Relaxed structures: Cmcm TaB(001) on P4/nmm NaMgAs(001)

8 cells of TaB(001) on 6 of NaMgAs(001), with [010] along [100]; the film is strained by +0.8% and +0.0% in the plane and −0.1% along its normal. The learned potential PET-MAD placed the film on the substrate, for up to three pairs of terminations. DFT then relaxed up to 6 Å on each side of the interface, with the rest of the substrate held and the rest of the film rigid, and the same atoms of each slab alone.

The interface (36 As, 64 B, 36 Mg, 36 Na and 64 Ta atoms), relaxed in r2SCAN+rVV10:
236
Lattice="8.7307 0 0 0 13.0961 0 0 0 46.08" pbc="T T F"
Na 4.359 2.186 7.088
Na 8.724 2.186 7.088
Na 4.359 6.552 7.088
Na 8.724 6.552 7.088
Na 4.359 10.917 7.088
Na 8.724 10.917 7.088
As 2.172 0.003 8.009
As 6.537 0.003 8.009
As 2.172 4.369 8.009
As 6.537 4.369 8.009
As 2.172 8.734 8.009
As 6.537 8.734 8.009
Mg 4.353 -0.001 9.567
Mg 8.718 -0.001 9.567
Mg 2.173 2.184 9.568
Mg 6.538 2.184 9.568
Mg 4.353 4.365 9.567
Mg 8.718 4.365 9.567
Mg 2.173 6.549 9.568
Mg 6.538 6.549 9.568
Mg 4.353 8.73 9.567
Mg 8.718 8.73 9.567
Mg 2.173 10.915 9.568
Mg 6.538 10.915 9.568
As 4.358 2.185 11.096
As 8.723 2.185 11.096
As 4.358 6.55 11.096
As 8.723 6.55 11.096
As 4.358 10.916 11.096
As 8.723 10.916 11.096
Na 2.183 0 12.111
Na 6.548 0 12.111
Na 2.183 4.365 12.111
Na 6.548 4.365 12.111
Na 2.183 8.731 12.111
Na 6.548 8.731 12.111
Na 0 2.183 14.02
Na 4.365 2.183 14.02
Na 0 6.548 14.02
Na 4.365 6.548 14.02
Na 0 10.913 14.02
Na 4.365 10.913 14.02
As 2.183 0 15.065
As 6.548 0 15.065
As 2.183 4.365 15.065
As 6.548 4.365 15.065
As 2.183 8.731 15.065
As 6.548 8.731 15.065
Mg 0 0 16.607
Mg 4.365 0 16.607
Mg 2.183 2.183 16.607
Mg 6.548 2.183 16.607
Mg 0 4.365 16.607
Mg 4.365 4.365 16.607
Mg 2.183 6.548 16.607
Mg 6.548 6.548 16.607
Mg 0 8.731 16.607
Mg 4.365 8.731 16.607
Mg 2.183 10.913 16.607
Mg 6.548 10.913 16.607
As 0 2.183 18.15
As 4.365 2.183 18.15
As 0 6.548 18.15
As 4.365 6.548 18.15
As 0 10.913 18.15
As 4.365 10.913 18.15
Na 2.183 0 19.195
Na 6.548 0 19.195
Na 2.183 4.365 19.195
Na 6.548 4.365 19.195
Na 2.183 8.731 19.195
Na 6.548 8.731 19.195
Na 0 2.183 21.104
Na 4.365 2.183 21.104
Na 0 6.548 21.104
Na 4.365 6.548 21.104
Na 0 10.913 21.104
Na 4.365 10.913 21.104
As 6.52 0.011 22.111
As 6.582 4.355 22.15
As 2.154 8.722 22.111
As 2.254 0.004 22.165
As 2.217 4.378 22.15
As 6.619 8.728 22.166
Mg 4.379 8.734 23.592
Mg 0.014 13.095 23.592
Mg 4.415 0.004 23.749
Mg 2.242 2.208 23.704
Mg 6.557 2.166 23.663
Mg 0.047 4.374 23.691
Mg 4.413 4.359 23.691
Mg 6.607 6.524 23.705
Mg 2.192 6.567 23.663
Mg 0.049 8.728 23.749
Mg 2.201 10.88 23.667
Mg 6.566 10.949 23.667
As 0.046 2.151 25.177
As 4.411 6.583 25.177
As 4.376 10.867 25.234
As 0.011 10.962 25.235
As 4.39 2.191 25.363
As 0.025 6.542 25.362
Na 6.575 8.828 25.887
Na 2.21 13 25.887
Na 6.837 0.12 26.142
Na 6.774 4.069 26.082
Na 2.407 4.662 26.08
Na 2.472 8.614 26.143
Ta 0.241 1.933 28.041
Ta 4.606 6.805 28.041
Ta 4.578 3.488 28.127
Ta 0.213 5.25 28.127
Ta 4.592 10.153 28.073
Ta 0.227 11.68 28.073
B 1.846 0.274 28.219
Ta 4.567 0.311 28.157
B 6.261 1.907 28.209
B 1.843 3.561 28.21
B 6.208 5.177 28.209
B 1.895 6.831 28.209
Ta 0.201 8.427 28.157
B 6.211 8.464 28.219
B 1.86 10.077 28.199
B 6.225 11.757 28.199
Ta 7.085 0.274 29.583
Ta 2.692 1.915 29.606
Ta 7.079 3.556 29.587
Ta 2.713 5.182 29.587
Ta 7.057 6.824 29.605
Ta 2.72 8.464 29.583
Ta 7.066 10.099 29.592
Ta 2.7 11.736 29.591
B 0.851 0.274 29.663
B 5.27 1.913 29.692
B 0.862 3.554 29.672
B 5.227 5.183 29.672
B 0.905 6.825 29.692
B 5.216 8.464 29.663
B 0.881 10.092 29.678
B 5.246 11.741 29.678
B 1.936 0.275 31.224
Ta 4.527 0.275 31.212
Ta 0.157 1.912 31.208
B 6.311 1.913 31.225
B 1.938 3.551 31.224
Ta 4.526 3.551 31.212
Ta 0.161 5.186 31.212
B 6.304 5.187 31.224
B 1.946 6.825 31.225
Ta 4.522 6.825 31.208
Ta 0.162 8.462 31.212
B 6.301 8.463 31.224
B 1.943 10.098 31.222
Ta 4.524 10.098 31.208
Ta 0.158 11.735 31.208
B 6.308 11.736 31.222
B 0.905 0.275 32.793
Ta 7.051 0.277 32.783
Ta 2.684 1.913 32.784
B 5.276 1.913 32.797
B 0.906 3.548 32.795
Ta 7.051 3.552 32.784
Ta 2.686 5.188 32.784
B 5.271 5.188 32.795
B 0.91 6.823 32.797
Ta 7.05 6.826 32.784
Ta 2.686 8.463 32.783
B 5.27 8.46 32.793
B 0.908 10.099 32.795
Ta 7.05 10.098 32.783
Ta 2.685 11.737 32.783
B 5.273 11.733 32.795
B 1.933 0.283 34.36
Ta 4.511 0.272 34.36
Ta 0.145 1.909 34.36
B 6.298 1.92 34.36
Ta 4.511 3.546 34.36
B 1.933 3.557 34.36
Ta 0.145 5.183 34.36
B 6.298 5.194 34.36
B 1.933 6.831 34.36
Ta 4.511 6.82 34.36
Ta 0.145 8.457 34.36
B 6.298 8.468 34.36
B 1.933 10.105 34.36
Ta 4.511 10.094 34.36
Ta 0.145 11.731 34.36
B 6.298 11.742 34.36
B 0.896 0.273 35.923
Ta 7.051 0.277 35.931
Ta 2.685 1.914 35.931
B 5.261 1.91 35.923
B 0.896 3.547 35.923
Ta 7.051 3.551 35.931
Ta 2.685 5.188 35.931
B 5.261 5.184 35.923
B 0.896 6.822 35.923
Ta 7.051 6.825 35.931
Ta 2.685 8.462 35.931
B 5.261 8.459 35.923
B 0.896 10.095 35.923
Ta 7.051 10.099 35.931
Ta 2.685 11.736 35.931
B 5.261 11.732 35.923
B 1.967 0.275 37.475
B 6.332 1.912 37.475
B 1.967 3.549 37.475
B 6.332 5.186 37.475
B 1.967 6.823 37.475
B 6.332 8.46 37.475
B 1.967 10.097 37.475
B 6.332 11.734 37.475
Ta 4.507 0.273 37.553
Ta 0.141 1.91 37.553
Ta 4.507 3.547 37.553
Ta 0.141 5.184 37.553
Ta 4.507 6.821 37.553
Ta 0.141 8.458 37.553
Ta 4.507 10.095 37.553
Ta 0.141 11.732 37.553
B 1 0.274 38.985
Ta 6.985 0.274 39.039
Ta 2.62 1.911 39.039
B 5.366 1.911 38.985
B 1 3.548 38.985
Ta 6.985 3.548 39.039
Ta 2.62 5.185 39.039
B 5.366 5.185 38.985
B 1 6.822 38.985
Ta 6.985 6.822 39.039
Ta 2.62 8.459 39.039
B 5.366 8.459 38.985
B 1 10.096 38.985
Ta 6.985 10.096 39.039
Ta 2.62 11.733 39.039
B 5.366 11.733 38.985

The strained slab of Cmcm TaB(001) alone (64 B and 64 Ta atoms), relaxed in r2SCAN+rVV10:
128
Lattice="8.7307 0 0 0 13.0961 0 0 0 24" pbc="T T F"
B 1.88 0.279 6.593
Ta 4.616 0.279 6.575
Ta 0.251 1.916 6.575
B 6.245 1.916 6.593
B 1.88 3.553 6.593
Ta 4.616 3.553 6.575
Ta 0.251 5.19 6.575
B 6.245 5.19 6.593
B 1.88 6.827 6.593
Ta 4.616 6.827 6.575
Ta 0.251 8.464 6.575
B 6.245 8.464 6.593
B 1.88 10.101 6.593
Ta 4.616 10.101 6.575
Ta 0.251 11.738 6.575
B 6.245 11.738 6.593
Ta 7.103 0.279 8.019
Ta 2.738 1.916 8.019
Ta 7.103 3.553 8.019
Ta 2.738 5.19 8.019
Ta 7.103 6.827 8.019
Ta 2.738 8.464 8.019
Ta 7.103 10.101 8.019
Ta 2.738 11.738 8.019
B 0.914 0.279 8.106
B 5.28 1.916 8.106
B 0.914 3.553 8.106
B 5.28 5.19 8.106
B 0.914 6.827 8.106
B 5.28 8.464 8.106
B 0.914 10.101 8.106
B 5.28 11.738 8.106
B 1.977 0.279 9.645
Ta 4.559 0.278 9.637
Ta 0.194 1.915 9.637
B 6.342 1.916 9.645
B 1.977 3.553 9.645
Ta 4.559 3.552 9.637
Ta 0.194 5.189 9.637
B 6.342 5.19 9.645
B 1.977 6.827 9.645
Ta 4.559 6.826 9.637
Ta 0.194 8.463 9.637
B 6.342 8.464 9.645
B 1.977 10.101 9.645
Ta 4.559 10.1 9.637
Ta 0.194 11.737 9.637
B 6.342 11.738 9.645
B 0.941 0.278 11.223
Ta 7.084 0.28 11.211
Ta 2.719 1.916 11.211
B 5.306 1.915 11.223
B 0.941 3.552 11.223
Ta 7.084 3.554 11.211
Ta 2.719 5.191 11.211
B 5.306 5.189 11.223
B 0.941 6.826 11.223
Ta 7.084 6.828 11.211
Ta 2.719 8.465 11.211
B 5.306 8.463 11.223
B 0.941 10.1 11.223
Ta 7.084 10.102 11.211
Ta 2.719 11.739 11.211
B 5.306 11.737 11.223
B 1.966 0.285 12.786
Ta 4.544 0.274 12.786
Ta 0.178 1.911 12.786
B 6.332 1.922 12.786
Ta 4.544 3.548 12.786
B 1.966 3.559 12.786
Ta 0.178 5.185 12.786
B 6.332 5.196 12.786
B 1.966 6.833 12.786
Ta 4.544 6.822 12.786
Ta 0.178 8.459 12.786
B 6.332 8.47 12.786
B 1.966 10.107 12.786
Ta 4.544 10.096 12.786
Ta 0.178 11.733 12.786
B 6.332 11.744 12.786
B 0.929 0.276 14.349
B 5.294 1.913 14.349
B 0.929 3.55 14.349
B 5.294 5.187 14.349
B 0.929 6.824 14.349
B 5.294 8.461 14.349
B 0.929 10.098 14.349
B 5.294 11.735 14.349
Ta 7.084 0.279 14.357
Ta 2.718 1.916 14.357
Ta 7.084 3.553 14.357
Ta 2.718 5.19 14.357
Ta 7.084 6.827 14.357
Ta 2.718 8.464 14.357
Ta 7.084 10.101 14.357
Ta 2.718 11.738 14.357
B 2 0.277 15.9
B 6.365 1.914 15.9
B 2 3.551 15.9
B 6.365 5.188 15.9
B 2 6.825 15.9
B 6.365 8.462 15.9
B 2 10.099 15.9
B 6.365 11.736 15.9
Ta 4.54 0.276 15.979
Ta 0.174 1.913 15.979
Ta 4.54 3.55 15.979
Ta 0.174 5.186 15.979
Ta 4.54 6.824 15.979
Ta 0.174 8.46 15.979
Ta 4.54 10.098 15.979
Ta 0.174 11.735 15.979
B 1.033 0.276 17.411
B 5.399 1.913 17.411
B 1.033 3.55 17.411
B 5.399 5.187 17.411
B 1.033 6.824 17.411
B 5.399 8.461 17.411
B 1.033 10.098 17.411
B 5.399 11.736 17.411
Ta 7.018 0.276 17.465
Ta 2.653 1.913 17.465
Ta 7.018 3.55 17.465
Ta 2.653 5.187 17.465
Ta 7.018 6.824 17.465
Ta 2.653 8.461 17.465
Ta 7.018 10.098 17.465
Ta 2.653 11.735 17.465
